Relaxed structures from a DFT study of Sc in place of Al paired with Sc in place of Al at the 180° domain wall on (21-30) in wurtzite AlN

They can include metastable forms and reference structures, such as a clean host or a free molecule. Learned potentials proposed many of the starting structures, and made any amorphous part.

The defect with the wall at one place (Al160N162Sc2), relaxed in r2SCAN+rVV10:
324
Lattice="14.9181 0 0 0 8.2116 0 -0.0002 2.931 27.5021" pbc="T T T"
N 2.643 0.237 0.384
N 7.61 0.24 0.382
N 12.584 0.243 0.389
Al 4.556 0.25 0.388
Al 9.524 0.251 0.389
Al 14.499 0.252 0.4
N 0.16 1.978 0.741
Al 2.074 1.966 0.732
N 5.125 1.982 0.723
Al 7.04 1.97 0.725
N 10.094 1.982 0.725
Al 12.008 1.971 0.731
N 2.637 5.526 1.405
Al 4.557 5.529 1.412
N 7.607 5.527 1.403
Al 9.527 5.529 1.412
N 12.58 5.529 1.409
Al 14.499 5.531 1.42
N 0.167 7.277 1.724
Al 2.053 7.27 1.711
N 5.14 7.278 1.717
Al 7.025 7.272 1.708
N 10.11 7.278 1.717
Al 11.996 7.274 1.712
N 2.653 2.589 2.4
Al 4.542 2.587 2.392
N 7.621 2.589 2.396
Al 9.511 2.587 2.392
N 12.595 2.59 2.4
Al 14.485 2.587 2.4
N 0.165 4.34 2.736
Al 2.056 4.344 2.727
N 5.137 4.34 2.733
Al 7.028 4.345 2.727
N 10.108 4.34 2.733
Al 11.999 4.346 2.729
N 2.646 7.866 3.406
Al 4.542 7.867 3.411
N 7.618 7.866 3.405
Al 9.514 7.868 3.411
N 12.59 7.867 3.408
Al 14.487 7.868 3.414
Al 2.058 1.411 3.749
N 5.133 1.413 3.747
Al 7.03 1.411 3.747
N 10.104 1.413 3.747
Al 12.001 1.412 3.749
N 0.16 1.412 3.751
N 2.647 4.93 4.422
Al 4.543 4.929 4.425
N 7.619 4.93 4.421
Al 9.514 4.929 4.425
N 12.591 4.93 4.423
Al 14.488 4.929 4.426
N 0.16 6.688 4.757
Al 2.059 6.689 4.756
N 5.133 6.688 4.757
Al 7.031 6.689 4.756
N 10.104 6.689 4.757
Al 12.003 6.69 4.757
N 2.647 1.999 5.439
Al 4.545 1.997 5.439
N 7.619 1.999 5.439
Al 9.517 1.998 5.439
N 12.591 2 5.439
Al 14.489 1.998 5.44
N 0.16 3.757 5.773
Al 2.057 3.757 5.77
N 5.133 3.757 5.774
Al 7.029 3.758 5.771
N 10.105 3.757 5.774
Al 12.001 3.759 5.771
N 2.647 7.273 6.449
Al 4.544 7.276 6.448
N 7.618 7.274 6.449
Al 9.515 7.276 6.448
N 12.591 7.274 6.449
Al 14.488 7.276 6.447
N 0.16 0.821 6.785
Al 2.056 0.819 6.783
N 5.133 0.821 6.789
Al 7.028 0.819 6.785
N 10.103 0.821 6.789
Al 11.999 0.82 6.784
N 2.652 4.346 7.461
Al 4.542 4.342 7.469
N 7.623 4.347 7.463
Al 9.513 4.342 7.469
N 12.596 4.348 7.463
Al 14.487 4.342 7.467
N 0.164 6.096 7.795
Al 2.054 6.098 7.802
N 5.137 6.098 7.799
Al 7.026 6.1 7.805
N 10.108 6.098 7.8
Al 11.998 6.1 7.804
N 2.657 1.409 8.473
Al 4.542 1.415 8.485
N 7.624 1.41 8.478
Al 9.509 1.415 8.485
N 12.598 1.41 8.476
Al 14.484 1.416 8.478
N 0.152 3.158 8.785
Al 2.072 3.156 8.78
N 5.123 3.161 8.792
Al 7.042 3.159 8.784
N 10.093 3.16 8.791
Al 12.013 3.158 8.782
N 2.642 6.701 9.47
Al 4.556 6.716 9.47
N 7.609 6.704 9.474
Al 9.524 6.716 9.47
N 12.583 6.707 9.47
Al 14.498 6.717 9.462
N 0.162 8.444 9.791
Al 2.074 8.433 9.797
N 5.126 8.447 9.812
Al 7.041 8.435 9.807
N 10.094 8.446 9.809
Al 12.008 8.437 9.802
Al 0.254 3.768 10.559
N 2.169 3.756 10.56
Al 5.226 3.769 10.569
N 7.139 3.758 10.563
Al 10.197 3.77 10.567
N 12.11 3.759 10.559
Al 2.741 5.486 10.901
N 4.655 5.5 10.902
Al 7.711 5.488 10.905
N 9.625 5.501 10.9
Al 12.685 5.488 10.899
N 14.6 5.497 10.886
Al 0.254 9.048 11.56
N 2.175 9.043 11.574
Al 5.225 9.047 11.59
N 7.143 9.045 11.583
Al 10.192 9.048 11.588
N 12.109 9.047 11.574
Al 2.757 2.576 11.884
N 4.642 2.584 11.898
Al 7.725 2.579 11.89
N 9.61 2.585 11.896
Al 12.698 2.577 11.882
N 14.585 2.577 11.88
Al 0.265 6.102 12.551
N 2.158 6.106 12.571
Al 5.24 6.105 12.571
N 7.129 6.107 12.576
Al 10.211 6.106 12.568
N 12.102 6.108 12.569
Al 2.756 7.862 12.899
N 4.646 7.859 12.914
Al 7.723 7.863 12.906
N 9.611 7.858 12.909
Al 12.694 7.866 12.892
N 14.585 7.86 12.86
Al 0.267 3.16 13.572
N 2.165 3.167 13.584
Al 5.238 3.173 13.593
N 7.132 3.173 13.587
Al 10.209 3.175 13.589
N 12.104 3.17 13.578
Al 2.753 4.927 13.923
N 4.65 4.931 13.928
Al 7.722 4.93 13.928
N 9.617 4.932 13.924
Al 12.693 4.925 13.918
N 14.591 4.907 13.888
Al 0.265 8.449 14.538
N 2.164 8.446 14.597
Al 5.249 8.45 14.604
N 7.142 8.449 14.605
Al 10.198 8.454 14.6
N 12.086 8.459 14.581
Al 2.752 1.995 14.941
N 4.652 1.996 14.946
Al 7.72 2 14.941
N 9.614 2.001 14.939
Al 12.687 1.997 14.934
N 14.594 1.989 14.932
Al 0.262 5.501 15.566
N 2.165 5.518 15.615
Al 5.247 5.515 15.619
N 7.142 5.517 15.622
Al 10.197 5.513 15.619
N 12.087 5.507 15.61
N 14.535 7.23 15.773
Al 2.784 7.274 15.944
Al 12.664 7.268 15.91
N 4.674 7.275 15.951
Al 7.725 7.279 15.964
N 9.627 7.28 15.963
Al 0.263 2.619 16.619
N 2.166 2.584 16.638
Al 5.246 2.587 16.639
N 7.14 2.584 16.638
Al 10.199 2.589 16.632
N 12.09 2.594 16.621
N 14.591 4.362 16.941
Al 2.758 4.347 16.974
N 4.657 4.347 16.979
Al 7.723 4.344 16.978
N 9.612 4.345 16.977
Al 12.688 4.348 16.968
Sc 0.209 7.88 17.603
N 12.141 7.876 17.64
N 2.282 7.863 17.654
Al 5.24 7.865 17.656
N 7.143 7.864 17.659
Al 10.221 7.87 17.652
Al 2.782 9.637 18.003
N 4.675 9.636 18.003
Al 7.726 9.623 17.996
N 9.626 9.626 17.995
Al 12.665 9.67 18.005
N 14.541 9.791 18.032
Al 0.263 4.887 18.656
N 2.168 4.928 18.673
Al 5.257 4.926 18.675
N 7.151 4.929 18.676
Al 10.191 4.921 18.674
N 12.077 4.907 18.667
N 14.498 6.565 18.981
Al 2.807 6.68 19.014
N 4.694 6.68 19.015
Al 7.73 6.695 19.018
N 9.642 6.698 19.018
Al 12.643 6.662 19.008
N 2.168 10.214 19.698
Al 5.257 10.215 19.698
N 7.151 10.209 19.696
Al 10.19 10.215 19.698
N 12.075 10.223 19.701
Al 0.262 10.277 19.719
Al 2.759 3.764 20.039
N 4.659 3.762 20.037
Al 7.724 3.759 20.037
N 9.61 3.761 20.039
Al 12.689 3.766 20.041
N 14.59 3.798 20.065
N 2.282 7.272 20.717
Al 5.24 7.275 20.718
N 7.144 7.275 20.715
Al 10.221 7.279 20.723
N 12.142 7.278 20.733
Sc 0.207 7.263 20.761
Al 2.782 9.048 21.056
N 4.676 9.048 21.056
Al 7.726 9.034 21.056
N 9.626 9.035 21.06
Al 12.665 9.078 21.068
N 14.541 9.19 21.093
N 2.165 4.341 21.738
Al 5.248 4.339 21.735
N 7.142 4.342 21.732
Al 10.198 4.337 21.735
N 12.089 4.328 21.739
Al 0.259 4.315 21.778
Al 2.783 6.093 22.088
N 4.674 6.095 22.083
Al 7.726 6.104 22.071
N 9.628 6.104 22.074
Al 12.665 6.076 22.118
N 14.535 5.998 22.233
Al 0.262 9.642 22.789
N 2.166 9.619 22.753
Al 5.245 9.623 22.755
N 7.141 9.622 22.753
Al 10.198 9.623 22.763
N 12.089 9.624 22.773
Al 2.756 3.169 23.093
N 4.652 3.17 23.09
Al 7.723 3.172 23.089
N 9.615 3.173 23.095
Al 12.693 3.169 23.102
N 14.59 3.164 23.139
Al 0.263 6.668 23.835
N 2.165 6.681 23.776
Al 5.248 6.687 23.772
N 7.143 6.686 23.769
Al 10.197 6.69 23.778
N 12.086 6.688 23.796
Al 2.756 8.442 24.105
N 4.653 8.445 24.106
Al 7.724 8.446 24.106
N 9.615 8.448 24.115
Al 12.691 8.443 24.113
N 14.593 8.438 24.122
Al 0.266 3.758 24.818
N 2.16 3.759 24.787
Al 5.239 3.754 24.789
N 7.128 3.759 24.781
Al 10.209 3.756 24.791
N 12.099 3.762 24.792
Al 2.759 5.51 25.136
N 4.648 5.511 25.124
Al 7.725 5.511 25.129
N 9.611 5.509 25.128
Al 12.696 5.513 25.146
N 14.585 5.503 25.18
Al 0.269 9.038 25.82
N 2.156 9.031 25.799
Al 5.241 9.04 25.807
N 7.125 9.034 25.799
Al 10.213 9.041 25.811
N 12.1 9.036 25.808
Al 2.74 10.78 26.108
N 4.658 10.785 26.112
Al 7.709 10.783 26.105
N 9.628 10.785 26.114
Al 12.684 10.784 26.113
N 14.605 10.78 26.13
Al 0.257 6.131 26.826
N 2.173 6.115 26.805
Al 5.226 6.13 26.795
N 7.14 6.117 26.797
Al 10.194 6.13 26.797
N 12.107 6.121 26.809
Al 2.742 7.848 27.131
Al 7.71 7.849 27.129
N 4.655 7.861 27.134
N 9.623 7.861 27.136
Al 12.684 7.85 27.136
N 14.6 7.861 27.147

The defect with the wall at one place (Al160N162Sc2), relaxed in r2SCAN+rVV10:
324
Lattice="14.9181 0 0 0 8.2116 0 -0.0002 2.931 27.5021" pbc="T T T"
N 2.646 0.241 0.365
N 7.617 0.24 0.369
N 12.588 0.238 0.366
Al 14.503 0.25 0.365
Al 4.56 0.251 0.373
Al 9.53 0.251 0.375
N 0.157 1.979 0.691
Al 2.071 1.97 0.705
N 5.131 1.982 0.706
Al 7.045 1.97 0.711
N 10.101 1.982 0.708
Al 12.015 1.968 0.707
N 2.647 5.529 1.38
Al 4.564 5.529 1.394
N 7.613 5.527 1.389
Al 9.532 5.529 1.396
N 12.581 5.524 1.38
Al 14.503 5.529 1.365
N 0.171 7.27 1.686
Al 2.059 7.27 1.688
N 5.146 7.278 1.702
Al 7.031 7.272 1.696
N 10.114 7.277 1.704
Al 12 7.269 1.69
N 2.655 2.589 2.375
Al 4.545 2.587 2.374
N 7.628 2.589 2.382
Al 9.516 2.586 2.377
N 12.599 2.587 2.377
Al 14.492 2.583 2.357
N 0.172 4.342 2.666
Al 2.063 4.348 2.698
N 5.145 4.34 2.715
Al 7.033 4.345 2.712
N 10.11 4.341 2.72
Al 12.001 4.344 2.705
N 2.652 7.863 3.385
Al 4.547 7.868 3.395
N 7.624 7.866 3.393
Al 9.519 7.866 3.399
N 12.592 7.86 3.39
Al 14.49 7.853 3.378
N 0.165 1.388 3.694
Al 2.063 1.407 3.724
N 5.14 1.414 3.73
Al 7.034 1.411 3.734
N 10.107 1.413 3.734
Al 12.004 1.408 3.729
Al 14.492 4.93 4.344
N 2.67 4.94 4.387
Al 4.558 4.936 4.406
N 7.614 4.931 4.411
Al 9.508 4.932 4.41
N 12.592 4.928 4.403
N 0.163 6.682 4.738
Al 2.069 6.69 4.741
N 5.142 6.694 4.745
Al 7.036 6.694 4.747
Al 12.004 6.688 4.747
N 10.104 6.689 4.752
N 2.669 1.988 5.416
Al 4.559 1.994 5.425
N 7.614 1.998 5.428
Al 9.509 1.996 5.426
N 12.591 1.999 5.421
Al 14.494 1.982 5.372
N 0.222 3.712 5.579
Al 2.093 3.75 5.716
Al 11.973 3.755 5.75
N 5.13 3.761 5.769
Al 7.031 3.76 5.77
N 10.082 3.756 5.757
N 2.666 7.286 6.427
Al 4.557 7.282 6.438
N 7.616 7.277 6.444
Al 9.51 7.28 6.445
N 12.591 7.277 6.444
Al 14.494 7.312 6.425
N 0.166 0.843 6.747
Al 2.069 0.83 6.775
N 5.144 0.827 6.783
Al 7.033 0.825 6.784
N 10.099 0.828 6.785
Al 11.999 0.829 6.781
N 2.616 4.357 7.446
Sc 14.547 4.362 7.408
N 7.613 4.345 7.465
Al 9.517 4.346 7.463
N 12.474 4.345 7.461
Al 4.535 4.352 7.459
N 5.13 6.107 7.801
Al 7.03 6.104 7.802
N 10.081 6.118 7.81
Al 11.974 6.12 7.809
Al 2.091 6.151 7.811
N 0.215 6.273 7.838
N 2.679 1.388 8.473
Al 4.565 1.402 8.48
N 7.605 1.411 8.482
Al 9.499 1.407 8.481
N 12.588 1.41 8.479
Al 14.493 1.369 8.462
N 0.258 3.046 8.786
Al 2.113 3.143 8.813
N 5.114 3.179 8.825
Al 7.026 3.177 8.824
N 10.062 3.162 8.822
Al 11.95 3.161 8.82
N 2.681 6.704 9.508
Al 4.565 6.696 9.505
N 7.606 6.69 9.502
Al 9.5 6.697 9.505
N 12.588 6.695 9.505
Al 14.495 6.758 9.525
Al 2.068 8.458 9.847
N 5.145 8.454 9.845
Al 7.032 8.452 9.843
N 10.097 8.455 9.843
Al 11.997 8.456 9.845
N 0.166 8.49 9.871
N 2.614 3.759 10.538
Al 4.535 3.76 10.529
N 7.613 3.757 10.521
Al 9.517 3.756 10.525
N 12.475 3.753 10.523
Sc 14.548 3.743 10.567
N 5.13 5.516 10.866
Al 7.03 5.515 10.863
N 10.081 5.53 10.862
Al 11.974 5.53 10.863
Al 2.09 5.558 10.874
N 0.214 5.671 10.899
N 2.667 9.021 11.545
Al 4.558 9.03 11.541
N 7.614 9.035 11.538
Al 9.508 9.032 11.541
N 12.591 9.034 11.545
Al 14.497 9.008 11.585
Al 2.091 2.557 11.924
N 5.128 2.586 11.88
Al 7.03 2.585 11.878
N 10.082 2.577 11.89
Al 11.973 2.574 11.895
N 0.221 2.479 12.039
N 2.667 6.106 12.579
Al 4.558 6.105 12.569
N 7.615 6.103 12.559
Al 9.511 6.104 12.562
N 12.59 6.101 12.56
Al 14.494 6.123 12.595
N 0.167 7.857 12.945
Al 2.063 7.862 12.907
N 5.141 7.866 12.901
Al 7.032 7.864 12.895
N 10.104 7.863 12.896
Al 12 7.862 12.899
Al 14.493 3.15 13.641
N 2.669 3.169 13.602
Al 4.559 3.171 13.584
N 7.613 3.167 13.575
Al 9.508 3.169 13.578
N 12.591 3.163 13.582
N 0.163 4.919 13.928
Al 2.065 4.924 13.918
N 5.141 4.93 13.921
Al 7.032 4.927 13.912
N 10.103 4.927 13.913
Al 12.001 4.923 13.911
Al 4.547 8.448 14.597
Al 9.517 8.447 14.595
N 2.657 8.455 14.598
N 7.628 8.452 14.587
N 12.596 8.453 14.593
Al 14.491 8.451 14.624
N 5.145 1.99 14.934
Al 7.031 1.993 14.935
N 10.108 1.993 14.93
Al 11.997 1.992 14.942
N 0.171 1.985 14.986
Al 2.06 1.994 14.952
N 2.656 5.517 15.614
Al 4.543 5.522 15.617
N 7.631 5.515 15.605
Al 9.515 5.521 15.613
N 12.6 5.513 15.606
Al 14.487 5.52 15.626
N 0.151 7.262 15.936
Al 2.072 7.265 15.919
N 5.128 7.267 15.92
Al 7.047 7.264 15.91
N 10.098 7.266 15.918
Al 12.017 7.262 15.914
N 2.649 2.603 16.615
Al 4.561 2.612 16.603
N 7.616 2.599 16.603
Al 9.53 2.612 16.601
N 12.583 2.597 16.611
Al 14.499 2.612 16.632
Al 2.072 4.332 16.942
N 5.133 4.343 16.942
Al 7.046 4.331 16.935
N 10.101 4.343 16.94
Al 12.014 4.329 16.937
N 0.156 4.343 16.953
Al 0.258 7.876 17.707
N 2.172 7.868 17.697
Al 5.232 7.875 17.696
N 7.146 7.864 17.69
Al 10.2 7.875 17.696
N 12.114 7.861 17.692
Al 2.748 9.596 18.039
N 4.662 9.606 18.033
Al 7.716 9.594 18.033
N 9.631 9.607 18.031
Al 12.682 9.59 18.04
N 14.596 9.602 18.049
Al 0.257 4.944 18.728
N 2.176 4.942 18.718
Al 5.229 4.942 18.72
N 7.149 4.939 18.712
Al 10.199 4.942 18.72
N 12.119 4.938 18.713
Al 2.76 6.686 19.02
N 4.646 6.691 19.026
Al 7.731 6.684 19.016
N 9.617 6.69 19.026
Al 12.703 6.683 19.019
N 14.589 6.69 19.032
Al 0.271 10.211 19.708
N 2.162 10.215 19.708
Al 5.246 10.211 19.7
N 7.135 10.213 19.704
Al 10.214 10.211 19.7
N 12.103 10.213 19.708
Al 2.757 3.759 20.037
N 4.648 3.753 20.041
Al 7.729 3.758 20.034
N 9.619 3.753 20.041
Al 12.7 3.757 20.035
N 14.591 3.752 20.045
Al 0.269 7.281 20.722
N 2.166 7.28 20.716
Al 5.243 7.28 20.719
N 7.138 7.278 20.713
Al 10.214 7.28 20.719
N 12.11 7.278 20.714
Al 2.756 9.036 21.057
N 4.652 9.037 21.055
Al 7.727 9.035 21.055
N 9.623 9.037 21.055
Al 12.699 9.035 21.057
N 14.596 9.037 21.059
Al 0.269 4.342 21.735
N 2.165 4.343 21.731
Al 5.242 4.342 21.733
N 7.138 4.342 21.73
Al 10.213 4.341 21.733
N 12.109 4.342 21.73
Al 2.753 6.102 22.065
N 4.652 6.101 22.065
Al 7.725 6.102 22.064
N 9.623 6.101 22.065
Al 12.698 6.101 22.064
N 14.596 6.1 22.065
Al 0.267 9.622 22.747
N 2.166 9.624 22.747
Al 5.24 9.622 22.747
N 7.138 9.623 22.747
Al 10.211 9.622 22.747
N 12.109 9.623 22.747
Al 2.756 3.171 23.079
N 4.652 3.17 23.082
Al 7.727 3.171 23.079
N 9.623 3.17 23.082
Al 12.7 3.17 23.078
N 14.596 3.169 23.081
Al 0.268 6.688 23.755
N 2.166 6.687 23.757
Al 5.241 6.688 23.756
N 7.138 6.686 23.757
Al 10.212 6.688 23.756
N 12.109 6.686 23.756
Al 2.757 8.444 24.092
N 4.653 8.445 24.098
Al 7.728 8.443 24.093
N 9.623 8.445 24.097
Al 12.7 8.443 24.09
N 14.596 8.445 24.093
Al 0.27 3.754 24.775
N 2.161 3.76 24.771
Al 5.243 3.755 24.777
N 7.133 3.76 24.771
Al 10.214 3.754 24.777
N 12.104 3.759 24.769
Al 2.759 5.513 25.112
N 4.649 5.51 25.108
Al 7.73 5.512 25.113
N 9.619 5.51 25.108
Al 12.702 5.511 25.11
N 14.592 5.509 25.103
Al 0.272 9.04 25.786
N 2.159 9.035 25.784
Al 5.247 9.04 25.793
N 7.132 9.034 25.786
Al 10.215 9.04 25.793
N 12.099 9.034 25.781
Al 2.743 10.783 26.09
N 4.663 10.784 26.099
Al 7.714 10.783 26.092
N 9.633 10.785 26.101
Al 12.685 10.781 26.088
N 14.604 10.783 26.093
Al 0.258 6.13 26.77
N 2.173 6.12 26.778
Al 5.232 6.129 26.778
N 7.147 6.116 26.782
Al 10.2 6.128 26.778
N 12.114 6.114 26.778
Al 2.748 7.849 27.11
Al 7.716 7.848 27.115
Al 12.682 7.845 27.105
N 4.662 7.859 27.117
N 9.63 7.859 27.12
N 14.595 7.857 27.099

The defect with the wall at one place (Al160N162Sc2), relaxed in r2SCAN+rVV10:
324
Lattice="14.9181 0 0 0 8.2116 0 -0.0002 2.931 27.5021" pbc="T T T"
N 2.641 0.24 0.375
N 7.611 0.24 0.374
N 12.584 0.241 0.376
Al 4.555 0.251 0.381
Al 9.525 0.251 0.38
Al 14.498 0.252 0.382
N 0.153 1.981 0.714
Al 2.068 1.968 0.717
N 5.125 1.982 0.714
Al 7.04 1.969 0.716
N 10.096 1.982 0.714
Al 12.011 1.97 0.717
N 2.637 5.526 1.395
Al 4.556 5.528 1.403
N 7.607 5.526 1.395
Al 9.527 5.529 1.403
N 12.58 5.527 1.396
Al 14.5 5.529 1.403
N 0.167 7.277 1.705
Al 2.053 7.271 1.699
N 5.139 7.277 1.708
Al 7.024 7.271 1.699
N 10.11 7.277 1.707
Al 11.995 7.272 1.698
N 2.65 2.588 2.387
Al 4.54 2.586 2.382
N 7.622 2.589 2.386
Al 9.511 2.587 2.381
N 12.594 2.589 2.386
Al 14.485 2.587 2.38
N 0.164 4.338 2.72
Al 2.055 4.344 2.716
N 5.137 4.339 2.724
Al 7.027 4.344 2.717
N 10.108 4.34 2.723
Al 11.999 4.345 2.716
N 2.646 7.865 3.395
Al 4.542 7.867 3.401
N 7.617 7.866 3.396
Al 9.512 7.868 3.4
N 12.59 7.867 3.392
Al 14.486 7.868 3.393
N 0.159 1.412 3.734
Al 2.057 1.41 3.737
N 5.132 1.413 3.738
Al 7.029 1.411 3.738
N 10.104 1.413 3.736
Al 12.001 1.412 3.736
N 2.647 4.928 4.411
Al 4.542 4.928 4.415
N 7.618 4.929 4.412
Al 9.514 4.929 4.414
N 12.591 4.93 4.411
Al 14.487 4.927 4.41
N 0.161 6.686 4.731
Al 2.059 6.687 4.743
N 5.132 6.687 4.746
Al 7.03 6.689 4.746
N 10.102 6.689 4.745
Al 12 6.69 4.739
N 2.645 1.996 5.43
Al 4.543 1.996 5.431
N 7.618 1.998 5.429
Al 9.516 1.998 5.429
N 12.591 1.999 5.428
Al 14.49 1.996 5.426
N 0.159 3.755 5.757
Al 2.056 3.756 5.76
N 5.133 3.756 5.765
Al 7.027 3.757 5.76
N 10.105 3.757 5.764
Al 12.001 3.758 5.761
N 2.649 7.27 6.436
Al 4.545 7.275 6.438
N 7.616 7.274 6.439
Al 9.511 7.278 6.435
N 12.588 7.276 6.428
Al 14.487 7.274 6.413
N 0.159 0.813 6.771
Al 2.057 0.814 6.775
N 5.132 0.82 6.782
Al 7.026 0.819 6.775
N 10.102 0.822 6.781
Al 11.998 0.821 6.773
N 2.657 4.345 7.45
Al 4.547 4.342 7.461
N 7.619 4.346 7.452
Al 9.507 4.342 7.456
N 12.594 4.35 7.456
Al 14.489 4.338 7.453
N 0.167 6.1 7.752
Al 2.058 6.097 7.793
N 5.141 6.099 7.788
Al 7.029 6.1 7.796
N 10.097 6.098 7.786
Al 11.983 6.104 7.778
N 2.661 1.395 8.471
Al 4.546 1.411 8.482
N 7.62 1.408 8.468
Al 9.502 1.417 8.475
N 12.594 1.415 8.467
Al 14.483 1.405 8.466
N 0.172 3.135 8.748
Al 2.087 3.147 8.765
N 5.125 3.16 8.788
Al 7.046 3.158 8.777
N 10.081 3.162 8.782
Al 12.001 3.161 8.774
N 12.546 6.73 9.439
Al 14.461 6.725 9.391
N 2.655 6.695 9.464
Al 4.572 6.72 9.46
N 7.611 6.701 9.468
Al 9.526 6.718 9.462
N 0.153 8.434 9.803
Al 2.073 8.422 9.802
N 5.135 8.45 9.813
Al 7.05 8.435 9.805
N 10.077 8.455 9.808
Al 11.989 8.453 9.797
Al 0.254 3.745 10.511
N 2.176 3.751 10.55
Al 5.243 3.766 10.565
N 7.153 3.755 10.558
Al 10.179 3.766 10.564
N 12.083 3.753 10.555
N 14.544 5.445 10.71
Al 12.652 5.487 10.847
Al 2.786 5.474 10.887
N 4.693 5.502 10.887
Al 7.713 5.492 10.905
N 9.633 5.508 10.902
N 2.173 9.04 11.581
Al 5.24 9.05 11.592
N 7.156 9.043 11.584
Al 0.249 9.082 11.572
Al 10.179 9.054 11.588
N 12.091 9.06 11.571
Al 2.764 2.577 11.885
N 4.653 2.587 11.902
Al 7.727 2.579 11.893
N 9.603 2.589 11.902
Al 12.688 2.587 11.883
N 14.58 2.601 11.863
Sc 0.216 6.128 12.509
N 2.282 6.103 12.572
Al 5.246 6.107 12.573
N 7.141 6.107 12.581
Al 10.224 6.114 12.569
N 12.136 6.124 12.558
Al 2.785 7.877 12.918
N 4.672 7.873 12.926
Al 7.729 7.863 12.915
N 9.621 7.862 12.921
Al 12.663 7.914 12.922
N 14.535 8.029 12.957
Al 0.265 3.133 13.577
N 2.17 3.168 13.589
Al 5.259 3.169 13.6
N 7.151 3.171 13.595
Al 10.193 3.167 13.599
N 12.078 3.152 13.588
N 14.501 4.812 13.892
Al 2.806 4.918 13.934
N 4.693 4.923 13.935
Al 7.731 4.936 13.94
N 9.643 4.942 13.939
Al 12.645 4.906 13.925
N 7.15 8.448 14.618
Al 0.262 8.518 14.641
N 2.168 8.452 14.617
Al 5.258 8.454 14.622
Al 10.191 8.455 14.623
N 12.075 8.464 14.623
Al 2.758 2.003 14.957
N 4.659 2.002 14.957
Al 7.723 1.999 14.957
N 9.61 2.002 14.96
Al 12.687 2.008 14.96
N 14.591 2.04 14.983
N 2.28 5.512 15.636
Al 5.24 5.516 15.639
N 7.143 5.516 15.636
Al 10.223 5.52 15.643
Sc 0.206 5.505 15.677
N 12.144 5.52 15.651
Al 2.781 7.288 15.976
N 4.675 7.288 15.977
Al 7.726 7.275 15.978
N 9.626 7.276 15.982
Al 12.666 7.32 15.988
N 14.542 7.432 16.013
Al 0.259 2.557 16.698
N 2.165 2.581 16.659
Al 5.248 2.58 16.656
N 7.142 2.582 16.654
Al 10.198 2.578 16.656
N 12.089 2.569 16.66
Al 2.782 4.334 17.008
N 4.673 4.336 17.004
Al 7.727 4.345 16.992
N 9.629 4.346 16.994
Al 12.665 4.318 17.037
N 14.536 4.241 17.15
Al 0.263 7.883 17.707
N 2.166 7.86 17.672
Al 5.246 7.863 17.675
N 7.141 7.862 17.673
Al 10.199 7.864 17.682
N 12.089 7.865 17.693
Al 2.755 9.62 18.016
N 4.652 9.621 18.012
Al 7.722 9.623 18.013
N 9.615 9.624 18.016
Al 12.692 9.621 18.025
N 14.59 9.616 18.059
N 2.165 4.925 18.695
Al 5.247 4.928 18.693
N 7.142 4.929 18.689
Al 10.197 4.931 18.699
N 12.087 4.932 18.715
Al 0.263 4.91 18.754
Al 2.753 6.687 19.029
N 4.652 6.688 19.026
Al 7.722 6.69 19.03
N 9.614 6.691 19.034
Al 12.689 6.687 19.036
N 14.593 6.681 19.04
Al 0.263 10.212 19.734
N 2.164 10.209 19.71
Al 5.237 10.208 19.706
N 7.132 10.208 19.705
Al 10.207 10.209 19.709
N 12.103 10.211 19.715
N 4.651 3.756 20.045
Al 7.721 3.755 20.045
N 9.615 3.754 20.048
N 14.59 3.749 20.099
Al 2.755 3.755 20.051
Al 12.693 3.756 20.061
Al 0.263 7.275 20.733
N 2.162 7.274 20.722
Al 5.236 7.275 20.721
N 7.132 7.276 20.721
Al 10.208 7.276 20.724
N 12.106 7.277 20.729
Al 2.751 9.034 21.063
N 4.647 9.034 21.059
Al 7.722 9.035 21.059
N 9.619 9.035 21.061
Al 12.695 9.035 21.067
N 14.593 9.03 21.076
N 2.164 4.343 21.743
Al 5.237 4.342 21.738
N 7.133 4.343 21.735
Al 10.206 4.342 21.74
N 12.101 4.344 21.748
Al 0.266 4.342 21.768
Al 2.751 6.102 22.077
N 4.648 6.102 22.073
Al 7.722 6.102 22.073
N 9.618 6.102 22.075
Al 12.694 6.102 22.081
N 14.593 6.102 22.085
Al 0.262 9.62 22.766
N 2.162 9.621 22.756
Al 5.236 9.62 22.753
N 7.133 9.622 22.752
Al 10.207 9.622 22.755
N 12.105 9.623 22.758
Al 2.754 3.169 23.091
N 4.649 3.169 23.089
Al 7.723 3.17 23.085
N 9.618 3.169 23.09
Al 12.695 3.17 23.094
N 14.592 3.166 23.108
Al 0.264 6.69 23.773
N 2.162 6.687 23.768
Al 5.237 6.688 23.764
N 7.133 6.686 23.765
Al 10.208 6.689 23.766
N 12.105 6.687 23.771
Al 2.753 8.444 24.103
N 4.648 8.445 24.105
Al 7.724 8.444 24.1
N 9.62 8.445 24.106
Al 12.696 8.444 24.105
N 14.593 8.445 24.114
Al 0.266 3.754 24.795
N 2.158 3.759 24.781
Al 5.239 3.754 24.784
N 7.129 3.76 24.777
Al 10.209 3.755 24.785
N 12.1 3.76 24.783
Al 2.754 5.512 25.123
N 4.644 5.51 25.116
Al 7.725 5.512 25.12
N 9.615 5.51 25.116
Al 12.698 5.512 25.125
N 14.588 5.51 25.122
Al 0.269 9.04 25.808
N 2.155 9.034 25.796
Al 5.241 9.039 25.802
N 7.127 9.033 25.793
Al 10.212 9.04 25.802
N 12.098 9.034 25.797
Al 2.739 10.782 26.101
N 4.659 10.784 26.107
Al 7.709 10.782 26.098
N 9.628 10.784 26.107
Al 12.682 10.782 26.102
N 14.602 10.783 26.113
Al 0.254 6.13 26.789
N 2.169 6.117 26.79
Al 5.226 6.129 26.786
N 7.14 6.117 26.788
Al 10.197 6.13 26.786
N 12.111 6.118 26.791
Al 2.741 7.848 27.122
Al 7.711 7.848 27.121
Al 12.684 7.848 27.123
N 4.654 7.859 27.127
N 9.625 7.859 27.127
N 14.598 7.858 27.129
